Relaxed point defects in CuSBaSrF3 (P4/nmm)

Each is one defect in a periodic cell, named by the atoms that it adds and removes. Nearby atoms may have rearranged, and its site needn't be the most stable one. Unless it was free, the lattice is the bulk crystal's, which may come from another functional.

Cu in place of one S atom (Ba16Cu17F48S15Sr16, charge -1), relaxed in r2SCAN:
112
Lattice="8.1907 8.1907 0 -8.1907 8.1907 0 0 0 14.8421" pbc="T T T"
Cu -0.958 9.214 0
Cu 3.003 9.219 0
Cu -1.166 1.518 0.211
Cu 0.57 3.22 0.202
Cu -6.723 7.028 0.202
Cu -4.982 8.727 0.209
Cu 1.023 1.028 0.97
S -3.071 5.119 1.319
S 1.007 5.221 1.277
S -2.977 9.192 1.266
S 1.023 9.217 1.337
S 5.024 9.235 1.263
S 1.045 13.211 1.279
S -3.069 13.308 1.318
Ba 7.211 7.222 2.754
Ba -5.164 11.208 2.754
Ba 3.094 7.148 2.888
Ba -1.009 7.19 2.906
Ba 3.057 11.239 2.907
Ba -1.046 11.28 2.888
Ba -1.09 3.142 2.987
Ba -5.054 7.097 2.984
F -1.018 1.021 4.525
F 1.03 3.064 4.522
F 3.067 5.084 4.5
F -7.174 7.175 4.521
F 1.041 7.166 4.544
F 5.153 7.174 4.502
F -5.127 9.217 4.523
F -1.026 9.232 4.548
F 3.074 9.196 4.548
F -3.106 11.254 4.501
F 1.006 11.262 4.544
F -1.019 13.344 4.499
F -1.024 5.175 4.604
F -3.023 7.166 4.601
F 5.069 11.263 4.603
F 3.072 13.255 4.603
Sr 5.119 5.119 5.923
Sr 1.023 1.024 5.965
Sr -3.072 5.12 6.032
Sr 1.047 5.111 5.97
Sr -3.081 9.236 5.971
Sr 1.024 9.214 5.97
Sr 5.128 9.193 5.973
Sr 1.001 13.318 5.969
F -1.017 1.018 7.423
F -3.057 3.056 7.432
F 1.03 3.065 7.421
F -1.008 5.104 7.431
F 3.082 5.114 7.409
F -7.173 7.174 7.42
F -3.086 7.182 7.431
F 1.034 7.165 7.409
F 5.125 7.157 7.409
F -5.127 9.221 7.422
F -1.026 9.223 7.41
F 3.073 9.205 7.411
F -3.077 11.272 7.409
F 1.015 11.264 7.409
F -1.034 13.315 7.408
F 3.056 13.324 7.431
Sr -1.015 7.175 8.845
Sr 3.063 11.253 8.844
Sr -0.997 3.045 8.889
Sr 3.065 3.065 8.881
Sr -5.146 7.193 8.888
Sr 3.083 7.157 8.858
Sr 7.174 7.173 8.881
Sr -1.035 11.272 8.857
F 3.033 13.301 10.249
F -0.993 1.009 10.346
F 1.037 3.042 10.344
F -0.985 5.127 10.251
F 3.081 5.117 10.293
F -7.18 7.196 10.342
F -3.064 7.207 10.25
F 1.032 7.162 10.282
F 5.123 7.159 10.296
F -5.149 9.228 10.345
F -1.033 9.222 10.285
F 3.081 9.207 10.286
F 5.112 11.221 10.251
F -3.075 11.269 10.295
F 1.016 11.266 10.281
F -1.032 13.311 10.292
Ba -3.071 5.119 11.823
Ba 1.024 9.214 11.913
Ba 1.044 5.113 11.958
Ba -3.082 9.232 11.959
Ba 5.131 9.197 11.96
Ba -3.07 13.308 11.973
Ba 1.005 13.315 11.955
Ba 1.025 1.024 12.122
S -1.164 3.219 13.352
S -4.979 7.018 13.355
S -0.991 7.193 13.494
S 3.072 7.179 13.524
S -1.02 11.249 13.524
S 3.04 11.235 13.491
S 3.068 3.093 13.643
S -1.012 15.332 13.645
Cu -3.143 3.155 14.769
Cu -5.052 5.053 14.807
Cu -1.094 5.189 14.81
Cu 3.083 5.165 14.836
Cu -3.004 7.088 14.773
Cu 1.032 7.237 14.838
Cu 5.107 7.172 14.806
Cu -3.054 11.248 14.806
Cu 1.02 11.198 14.838
Cu -1.026 13.261 14.836

Cu in place of one S atom (Ba16Cu17F48S15Sr16, charge -3, atomic moments summing to 0.9 μB), loosely relaxed in r2SCAN:
112
Lattice="8.1907 8.1907 0 -8.1907 8.1907 0 0 0 14.8421" pbc="T T T"
Cu 5.267 7.185 0
Cu -0.964 9.238 0.005
Cu -1.026 13.356 0.002
Cu 0.343 3.033 0.203
Cu -5.232 8.495 0.183
Cu 0.804 15.347 0.2
Cu 7.081 9.213 0.346
S 1.013 5.197 1.204
S -3.01 9.191 1.194
Cu 1.034 1.048 1.304
S -3.083 5.102 1.292
S 5.136 5.138 1.275
S 4.967 9.219 1.254
S 1.038 13.196 1.265
S 1.005 9.207 1.367
Ba -5.203 11.173 2.698
Ba 3.073 7.128 2.842
Ba -1.038 7.163 2.846
Ba -1.061 11.264 2.844
Ba -5.154 7.145 2.948
Ba 3.066 11.261 2.852
Ba -0.996 15.382 2.937
Ba -1.037 3.062 2.99
F 3.059 5.105 4.518
F 1.024 7.166 4.523
F -1.028 9.214 4.529
F 3.066 9.2 4.531
F -3.088 11.247 4.514
F 1.009 11.253 4.528
F 1.036 3.102 4.603
F -1.022 5.17 4.59
F -3.045 7.168 4.569
F 5.081 7.169 4.567
F -5.092 9.217 4.593
F 5.055 11.251 4.601
F -1.022 13.269 4.571
F 3.057 13.25 4.598
F 1.016 15.314 4.649
F 7.124 9.208 4.655
Sr 1.021 9.211 5.926
Sr -3.091 13.289 5.934
Sr -3.073 5.124 5.987
Sr 1.043 5.122 5.962
Sr -7.151 9.226 5.958
Sr -3.076 9.228 5.956
Sr 5.101 9.205 5.998
Sr 1.016 13.29 5.994
F -3.057 3.071 7.432
F 1.038 3.075 7.446
F -5.12 5.131 7.432
F -1.013 5.116 7.42
F 3.077 5.12 7.414
F -3.075 7.178 7.416
F 1.04 7.18 7.397
F 5.13 7.159 7.425
F -5.115 9.225 7.445
F -1.012 9.226 7.395
F 3.056 9.215 7.41
F 1.027 11.243 7.407
F -3.071 11.263 7.411
F -1.03 13.316 7.423
F -1.016 1.028 7.46
F -7.16 7.172 7.456
Sr -1.003 7.187 8.842
Sr -0.98 3.058 8.911
Sr -5.131 7.207 8.91
Sr 3.087 7.173 8.861
Sr -5.121 11.257 8.906
Sr -1.018 11.269 8.856
Sr 3.077 11.26 8.852
Sr -0.992 15.384 8.914
F -0.965 5.158 10.223
F -3.034 7.222 10.224
F 5.117 11.239 10.237
F 3.059 13.301 10.228
F 1.052 3.07 10.344
F 3.089 5.147 10.25
F 1.045 7.189 10.268
F 5.124 7.205 10.267
F -5.122 9.237 10.348
F -1.005 9.23 10.275
F 3.094 9.224 10.28
F -3.043 11.269 10.256
F 1.037 11.268 10.268
F -0.985 13.303 10.256
F -0.977 1.034 10.358
F -7.152 7.207 10.352
Ba -3.046 5.144 11.837
Ba 1.048 9.231 11.936
Ba -3.04 13.334 11.927
Ba 1.073 5.142 11.979
Ba -3.055 9.248 11.986
Ba 5.149 9.231 11.99
Ba 1.052 13.325 11.971
Ba -7.127 9.25 12.213
S -1.123 3.286 13.25
S -4.904 7.036 13.267
S 3.228 3.231 13.427
S -1.042 15.278 13.413
S -0.962 7.22 13.489
S 3.099 7.229 13.514
S -0.957 11.271 13.508
S 3.089 11.273 13.53
Cu -2.875 3.074 14.829
Cu -5.129 5.233 14.806
Cu -1.094 5.179 14.803
Cu 3.077 5.154 14.768
Cu -3.03 7.094 14.798
Cu 1.057 7.232 14.828
Cu 2.943 9.246 14.834
Cu 1.055 11.181 14.825
Cu -3.037 11.258 14.759

Cu in place of one S atom (Ba16Cu17F48S15Sr16, charge -2, atomic moments summing to 0.5 μB), relaxed in r2SCAN:
112
Lattice="8.1907 8.1907 0 -8.1907 8.1907 0 0 0 14.8421" pbc="T T T"
Cu -0.931 9.216 -0.001
Cu -1.167 1.478 0.311
Cu 0.598 3.2 0.291
Cu -6.744 7.035 0.293
Cu -4.987 8.762 0.306
Cu 1.02 1.022 1.015
S -2.938 9.219 1.248
S -3.07 5.118 1.328
S 5.119 5.118 1.28
S 1.024 5.256 1.258
S 4.98 9.209 1.25
S 1.028 13.171 1.263
S 1.023 9.215 1.364
Ba 7.19 7.195 2.745
Ba -5.148 11.229 2.738
Ba 3.094 7.145 2.864
Ba -1.011 7.186 2.884
Ba 3.058 11.242 2.885
Ba -1.048 11.282 2.864
Ba -1.073 3.127 2.981
Ba -5.072 7.11 2.98
F 1.035 3.068 4.535
F 3.064 5.104 4.516
F 1.038 7.168 4.538
F 5.131 7.174 4.518
F -5.125 9.223 4.534
F -1.025 9.229 4.542
F 3.072 9.199 4.542
F 7.17 9.206 4.537
F -3.087 11.254 4.514
F 1.008 11.26 4.539
F -1.018 13.321 4.519
F 1.011 15.36 4.537
F -1.022 5.176 4.602
F -3.022 7.168 4.597
F 5.068 11.261 4.598
F 3.069 13.253 4.602
Sr 5.118 5.118 5.924
Sr 1.023 1.024 5.962
Sr -3.072 5.119 6.018
Sr 1.046 5.113 5.965
Sr -3.081 9.235 5.965
Sr 1.024 9.214 5.954
Sr 5.127 9.194 5.967
Sr 1.002 13.315 5.966
F -1.016 1.02 7.428
F -3.055 3.059 7.432
F 1.028 3.065 7.426
F -5.132 5.135 7.433
F -1.011 5.103 7.433
F 3.079 5.112 7.409
F -7.17 7.174 7.427
F -3.088 7.18 7.431
F 1.028 7.168 7.405
F 5.128 7.16 7.409
F -5.127 9.219 7.427
F -1.024 9.218 7.405
F 3.071 9.211 7.406
F -3.08 11.268 7.408
F 1.02 11.26 7.405
F -1.031 13.317 7.409
Sr -0.994 3.042 8.907
Sr 3.056 3.057 8.899
Sr -5.149 7.197 8.906
Sr -1.02 7.172 8.853
Sr 3.077 7.164 8.853
Sr 7.183 7.182 8.899
Sr -1.029 11.265 8.852
Sr 3.069 11.257 8.853
F -0.994 5.127 10.257
F 3.06 5.129 10.262
F -3.065 7.199 10.258
F 1.027 7.163 10.277
F 5.113 7.181 10.263
F -1.031 9.217 10.282
F 3.081 9.212 10.282
F -3.063 11.25 10.263
F 5.113 11.231 10.259
F 1.022 11.266 10.277
F -1.009 13.301 10.261
F 3.043 13.302 10.257
F -0.985 1.016 10.362
F 1.031 3.036 10.359
F -7.172 7.203 10.359
F -5.156 9.222 10.361
Ba -3.07 5.12 11.859
Ba 5.123 5.122 11.922
Ba 1.024 9.215 11.916
Ba 1.042 5.11 11.971
Ba -3.084 9.233 11.976
Ba 5.135 9.197 11.976
Ba 1.008 13.321 11.971
Ba 1.026 1.026 12.212
S -1.158 3.207 13.387
S -4.983 7.031 13.387
S 3.17 3.186 13.459
S -0.997 7.189 13.499
S 3.046 7.197 13.506
S -0.993 11.235 13.507
S 3.047 11.241 13.497
S -1.109 15.251 13.476
Cu -3.131 3.139 14.796
Cu -5.055 5.065 14.814
Cu 3.073 5.134 14.784
Cu -1.088 5.174 14.812
Cu -3.013 7.1 14.798
Cu 5.116 7.164 14.767
Cu 1.029 7.26 14.834
Cu 2.976 9.218 14.841
Cu 1.023 11.171 14.834
Cu -3.065 11.262 14.764
Cu -1.021 13.296 14.792

Cu in place of one Ba atom (Ba15Cu17F48S16Sr16, charge -1), relaxed in r2SCAN:
112
Lattice="8.1907 8.1907 0 -8.1907 8.1907 0 0 0 14.8421" pbc="T T T"
Cu -0.978 5.155 0.039
Cu 3.023 5.158 0.039
Cu 1.023 7.181 0.003
Cu -1.026 9.201 0.005
Cu 3.069 9.201 0.003
Cu -3.029 11.262 -0.001
Cu 1.023 11.268 0.01
Cu 5.078 11.266 -0.001
Cu -0.965 13.264 0.037
Cu 3.011 13.262 0.035
S -3.073 5.12 1.321
S -3.053 9.214 1.337
S 1.023 9.216 1.3
S 5.099 9.215 1.337
S -3.07 13.31 1.32
S 1.025 1.025 1.416
S 1.023 5.222 1.35
S 1.024 13.209 1.363
Ba -1.013 3.093 2.86
Ba 3.059 3.095 2.861
Ba -5.131 7.145 2.862
Ba -1.019 7.174 2.915
Ba 3.065 7.173 2.914
Ba -1.019 11.256 2.915
Ba 3.067 11.256 2.914
Ba -1.012 15.335 2.862
F -1.021 1.024 4.532
F -3.055 3.071 4.547
F 1.022 3.084 4.533
F -3.088 7.168 4.549
F 5.135 7.167 4.548
F -5.122 9.217 4.532
F -3.089 11.264 4.547
F 1.025 15.347 4.535
F -5.118 5.117 4.558
F -1.024 5.121 4.556
F 3.069 5.122 4.558
F 1.022 7.183 4.582
F -1.021 9.216 4.58
F 3.068 9.214 4.579
F 1.025 11.247 4.581
F -1.023 13.308 4.558
Sr 1.024 1.025 5.958
Sr -3.071 5.12 5.98
Sr 1.023 5.125 5.985
Sr 5.119 5.12 5.98
Sr -3.08 9.216 5.981
Sr 1.024 9.215 6.021
Sr 5.128 9.215 5.981
Sr 1.025 13.306 5.984
F -1.027 1.026 7.444
F -3.075 3.074 7.431
F 1.024 3.067 7.392
F -1.025 5.126 7.437
F 3.071 5.126 7.436
F -7.166 7.174 7.391
F -3.067 7.166 7.431
F 5.116 7.166 7.431
F -5.117 9.215 7.444
F -3.069 11.265 7.431
F -1.024 13.305 7.435
F 3.073 13.304 7.436
F 1.023 7.166 7.461
F -1.033 9.216 7.455
F 3.08 9.214 7.455
F 1.024 11.264 7.46
Sr -1.016 3.085 8.866
Sr 3.064 3.085 8.866
Sr -5.125 7.154 8.865
Sr -1.028 7.169 8.909
Sr 3.076 7.167 8.909
Sr -1.028 11.263 8.907
Sr 3.076 11.261 8.907
Sr -1.016 15.345 8.865
F 1.023 3.164 10.206
F 1.026 15.261 10.203
F -3.037 3.051 10.313
F -5.095 5.114 10.324
F -1.048 5.123 10.326
F 3.094 5.12 10.326
F 1.024 7.141 10.342
F -3.106 7.187 10.314
F 5.153 7.183 10.313
F -1.056 9.217 10.343
F 3.104 9.213 10.342
F -3.105 11.244 10.314
F 1.023 11.288 10.34
F -1.046 13.309 10.325
F -0.877 1.021 10.375
F -5.265 9.215 10.375
Cu 1.025 1.023 10.934
Ba 1.025 5.022 11.989
Ba -3.073 5.118 11.981
Ba -3.181 9.214 11.974
Ba 1.024 9.215 11.96
Ba 5.227 9.212 11.974
Ba -3.071 13.308 11.981
Ba 1.025 13.405 11.986
S -1.034 7.179 13.533
S 3.081 7.18 13.531
S -1.033 11.243 13.539
S 3.08 11.243 13.538
S -1.038 3.113 13.615
S 3.085 3.113 13.618
S -5.108 7.121 13.618
S -1.036 15.312 13.617
Cu -7.169 7.874 14.338
Cu 1.023 2.385 14.359
Cu -3.03 7.163 14.839
Cu 5.076 7.165 14.84
Cu -5.018 9.213 14.834
Cu 7.061 9.214 14.83

Cu in place of one Ba atom (Ba15Cu17F48S16Sr16, charge -2, atomic moments summing to 0.7 μB), loosely relaxed in r2SCAN:
112
Lattice="8.1907 8.1907 0 -8.1907 8.1907 0 0 0 14.8421" pbc="T T T"
Cu -1 1.024 0.014
Cu -2.966 7.162 0.005
Cu 1.024 7.181 0.001
Cu 5.016 7.166 0.004
Cu -5.144 9.214 0.014
Cu 1.021 11.248 0.002
Cu -2.967 11.269 0.005
Cu 5.011 11.267 0.006
Cu -0.981 5.22 0.054
Cu 3.026 5.216 0.055
Cu -0.977 13.214 0.056
Cu 3.021 13.21 0.052
S -3.068 9.216 1.314
S 1.024 9.214 1.309
S 5.115 9.215 1.314
S 1.024 1.025 1.353
S -3.073 5.12 1.369
S 5.12 5.121 1.369
S 1.023 5.258 1.375
S 1.024 13.172 1.377
Ba -0.993 3.095 2.819
Ba 3.039 3.096 2.819
Ba -5.151 7.144 2.819
Ba -0.992 15.334 2.82
Ba -1.024 7.181 2.92
Ba 3.07 7.179 2.919
Ba -1.023 11.25 2.919
Ba 3.071 11.248 2.919
F -1.021 1.022 4.491
F -3.043 3.068 4.542
F 1.022 3.093 4.521
F -3.1 7.17 4.541
F 5.148 7.165 4.541
F -5.122 9.217 4.491
F -3.101 11.264 4.541
F 1.025 15.336 4.521
F -1.024 5.121 4.553
F 3.067 5.122 4.553
F 1.022 7.19 4.589
F -1.023 9.217 4.594
F 3.07 9.213 4.594
F 1.025 11.24 4.589
F -1.02 13.307 4.553
F 3.072 13.307 4.552
Sr 1.024 1.024 5.927
Sr -3.071 5.119 5.982
Sr 1.022 5.122 5.988
Sr 5.119 5.119 5.982
Sr -3.096 9.216 5.977
Sr 1.024 9.215 6.036
Sr 5.143 9.213 5.977
Sr 1.026 13.307 5.987
F -1.015 1.024 7.402
F -3.069 3.069 7.433
F 1.023 3.061 7.376
F -1.025 5.128 7.439
F 3.07 5.128 7.438
F -7.166 7.177 7.375
F -3.074 7.17 7.433
F 5.122 7.167 7.434
F -5.128 9.215 7.402
F -3.074 11.262 7.433
F -1.022 13.302 7.437
F 3.073 13.301 7.439
F 1.022 7.168 7.471
F -1.038 9.216 7.462
F 3.086 9.213 7.462
F 1.025 11.262 7.47
Sr -0.989 3.055 8.893
Sr 3.036 3.056 8.894
Sr -5.154 7.184 8.893
Sr -1.043 7.168 8.923
Sr 3.09 7.165 8.922
Sr -1.042 11.265 8.922
Sr 3.091 11.262 8.922
Sr -0.988 15.373 8.893
F 1.022 3.157 10.23
F 1.025 15.27 10.228
F -0.899 1.023 10.296
F -3.035 3.059 10.325
F -5.098 5.113 10.33
F -1.046 5.126 10.331
F 3.091 5.123 10.331
F 1.024 7.148 10.335
F -3.109 7.179 10.326
F 5.156 7.174 10.325
F -5.243 9.216 10.296
F -3.109 11.254 10.325
F 1.024 11.281 10.334
F -1.043 13.305 10.331
F -1.086 9.218 10.363
F 3.133 9.211 10.363
Cu 1.024 1.023 11.74
Ba 1.023 5.016 11.988
Ba -3.072 5.119 11.988
Ba 5.12 5.119 11.988
Ba -3.273 9.215 11.981
Ba 1.023 9.214 11.954
Ba 5.32 9.212 11.981
Ba 1.024 13.412 11.988
S -1.016 7.197 13.52
S 3.065 7.195 13.52
S -1.017 11.231 13.523
S 3.063 11.23 13.523
S -1.097 3.199 13.679
S 3.141 3.198 13.679
S -5.047 7.039 13.679
S -1.093 15.23 13.678
Cu 1.022 2.246 13.855
Cu -7.165 7.992 13.853
Cu -1.034 9.208 14.836
Cu 3.076 9.207 14.833

Cu in place of one Sr atom (Ba16Cu17F48S16Sr15, charge -1), relaxed in r2SCAN:
112
Lattice="8.1907 8.1907 0 -8.1907 8.1907 0 0 0 14.8421" pbc="T T T"
Cu -5.108 5.127 0.013
Cu -1.029 5.105 0.01
Cu 3.083 5.109 0.011
Cu -5.098 9.21 0.008
Cu -1.025 9.214 0.01
Cu 3.079 9.21 0.009
Cu 7.148 9.214 0.01
Cu -1.03 13.318 0.014
S -7.165 9.215 1.245
S -3.069 5.118 1.299
S 1.025 5.123 1.287
S -3.067 9.214 1.287
S 1.026 9.213 1.287
S 5.118 9.214 1.287
S -3.07 13.309 1.299
S 1.026 13.304 1.287
Ba -1.026 7.162 2.906
Ba 3.077 7.162 2.908
Ba -1.026 11.265 2.908
Ba 3.077 11.263 2.908
Ba -0.993 3.041 2.956
Ba 3.041 3.041 2.952
Ba -5.148 7.195 2.954
Ba -0.99 15.389 2.957
F -3.078 3.078 4.541
F 1.026 3.072 4.54
F -5.112 5.111 4.54
F -1.028 5.125 4.541
F 3.076 5.123 4.54
F -7.162 7.163 4.541
F -3.063 7.16 4.539
F 1.025 7.159 4.537
F 5.114 7.159 4.539
F -5.112 9.213 4.539
F -1.03 9.213 4.538
F 3.078 9.213 4.538
F 7.154 9.216 4.533
F -3.066 11.266 4.539
F 1.025 11.267 4.536
F -1.028 13.303 4.54
Sr -3.07 5.119 5.983
Sr 1.024 5.061 5.982
Sr 5.119 5.118 5.982
Cu -7.11 9.229 6.035
Sr -3.125 9.213 5.98
Sr 1.025 9.214 5.976
Sr 5.179 9.214 5.983
Sr 1.025 13.366 5.981
F -3.076 3.079 7.418
F 1.024 3.079 7.427
F -5.111 5.114 7.419
F -1.029 5.123 7.419
F 3.077 5.12 7.419
F -3.069 7.163 7.419
F 1.025 7.161 7.416
F 5.116 7.159 7.418
F -5.123 9.213 7.417
F -1.028 9.214 7.417
F 3.076 9.213 7.417
F 7.148 9.215 7.437
F -3.07 11.264 7.419
F 1.024 11.266 7.417
F -1.03 13.305 7.418
F 1.026 15.339 7.435
Sr -0.993 3.038 8.818
Sr 3.04 3.04 8.819
Sr -5.15 7.195 8.82
Sr 3.076 7.163 8.849
Sr 7.198 7.198 8.82
Sr 3.075 11.264 8.85
Sr -1.026 7.162 8.85
Sr -1.026 11.265 8.85
F -1.018 1.024 10.321
F 1.025 3.066 10.315
F -1.019 5.114 10.292
F 3.067 5.114 10.291
F -7.166 7.171 10.319
F -3.075 7.17 10.291
F 1.024 7.169 10.299
F 5.122 7.17 10.292
F -5.123 9.214 10.312
F -1.02 9.213 10.3
F 3.069 9.213 10.3
F -3.076 11.255 10.291
F 1.024 11.257 10.3
F 5.123 11.256 10.291
F -1.019 13.312 10.293
F 3.067 13.312 10.292
Ba -3.071 5.117 11.916
Ba 1.024 5.115 11.929
Ba -7.165 9.214 11.948
Ba -3.074 9.212 11.929
Ba 1.024 9.213 11.939
Ba 5.122 9.213 11.929
Ba -3.071 13.308 11.916
Ba 1.024 13.311 11.929
S -1.026 3.074 13.531
S 3.074 3.075 13.534
S -5.117 7.16 13.533
S -1.027 7.165 13.543
S 3.074 7.165 13.541
S -1.026 11.261 13.542
S 3.075 11.261 13.543
S -1.026 15.352 13.534
Cu -3.055 3.079 14.836
Cu 1.02 3.09 14.835
Cu -3.087 7.156 14.836
Cu 1.026 7.162 14.828
Cu 5.133 7.157 14.836
Cu -3.083 11.271 14.834
Cu 1.024 11.265 14.828
Cu 1.023 15.337 14.837
